Relaxed structures: P4/mmm FePd(101) on P42/mnm TiO2(101)

2 cells of FePd(101) on 1 of TiO2(101), with [10-1] along [010]; the film is strained by +1.1% and −0.2% in the plane and −0.5% along its normal. The learned potential PET-MAD placed the film on the substrate, for up to three pairs of terminations. DFT then relaxed up to 6 Å on each side of the interface, with the rest of the substrate held and the rest of the film rigid, and the same atoms of each slab alone.

The interface (12 Fe, 32 O, 12 Pd and 16 Ti atoms), relaxed in r2SCAN+rVV10:
72
Lattice="4.5875 0 0 0 5.4581 0 0 0 44.8" pbc="T T F"
O 0.961 1.795 6.757
O 1.33 4.523 6.758
Ti 0.228 0.342 7.562
Ti 2.066 3.07 7.562
O 3.197 1.435 8.202
O 3.683 4.165 8.203
O 0.923 0.213 9.235
O 1.37 2.943 9.235
Ti 2.401 1.361 9.915
Ti 4.48 4.089 9.912
O 3.674 2.569 10.704
O 3.206 5.298 10.704
O 1.404 1.347 11.672
O 0.891 4.076 11.674
Ti 0 2.554 12.44
Ti 2.294 5.283 12.44
O 3.689 0.998 13.197
O 3.192 3.727 13.197
O 0.898 2.507 14.17
O 1.396 5.237 14.17
Ti 0 0.952 14.926
Ti 2.294 3.681 14.926
O 3.192 2.125 15.682
O 3.689 4.854 15.682
O 0.898 0.905 16.655
O 1.396 3.634 16.655
Ti 2.294 2.078 17.412
Ti 0 4.807 17.412
O 3.192 0.522 18.168
O 3.689 3.251 18.168
O 1.396 2.032 19.141
O 0.898 4.761 19.141
Ti 2.294 0.476 19.897
Ti 0 3.205 19.897
O 3.691 1.656 20.664
O 3.197 4.384 20.661
O 1.395 0.43 21.635
O 0.91 3.16 21.634
Ti 0.012 1.612 22.379
Ti 2.272 4.33 22.369
O 3.678 0.055 23.134
O 3.228 2.792 23.149
O 0.907 1.556 24.127
O 1.407 4.295 24.123
Ti 2.297 2.624 24.805
Ti 4.548 5.339 24.789
O 3.235 1.169 25.616
O 3.693 3.908 25.667
Fe 3.24 5.183 27.244
Pd 1.017 1.005 27.32
Fe 3.324 2.402 27.255
Pd 1.06 3.72 27.265
Pd 3.935 1.072 29.42
Pd 3.946 3.806 29.396
Fe 1.644 2.443 29.471
Fe 1.646 5.143 29.456
Pd 2.432 1.069 31.62
Fe 0.149 2.437 31.563
Pd 2.436 3.8 31.619
Fe 0.147 5.163 31.571
Pd 0.816 1.07 33.777
Fe 3.11 2.435 33.777
Pd 0.816 3.799 33.777
Fe 3.11 5.164 33.777
Pd 3.821 1.07 35.952
Fe 1.528 2.435 35.952
Pd 3.821 3.799 35.952
Fe 1.528 5.164 35.952
Pd 2.24 1.07 38.127
Fe 4.533 2.435 38.127
Pd 2.24 3.799 38.127
Fe 4.533 5.164 38.127

The strained slab of P4/mmm FePd(101) alone (12 Fe and 12 Pd atoms), relaxed in r2SCAN+rVV10:
24
Lattice="4.5875 0 0 0 5.4581 0 0 0 24" pbc="T T F"
Pd 1.11 1.226 6.539
Pd 1.108 3.955 6.54
Fe 3.357 2.595 6.664
Fe 3.357 5.315 6.664
Fe 1.822 2.59 8.664
Fe 1.822 5.32 8.664
Pd 4.123 1.226 8.764
Pd 4.125 3.955 8.766
Pd 2.463 1.226 10.888
Fe 0.175 2.59 10.934
Pd 2.463 3.955 10.888
Fe 0.175 5.32 10.934
Pd 0.887 1.226 13.087
Fe 3.181 2.591 13.087
Pd 0.887 3.955 13.087
Fe 3.181 5.32 13.087
Pd 3.892 1.226 15.262
Fe 1.599 2.591 15.262
Pd 3.892 3.955 15.262
Fe 1.599 5.32 15.262
Pd 2.31 1.226 17.438
Fe 0.017 2.591 17.438
Pd 2.31 3.955 17.438
Fe 0.017 5.32 17.438
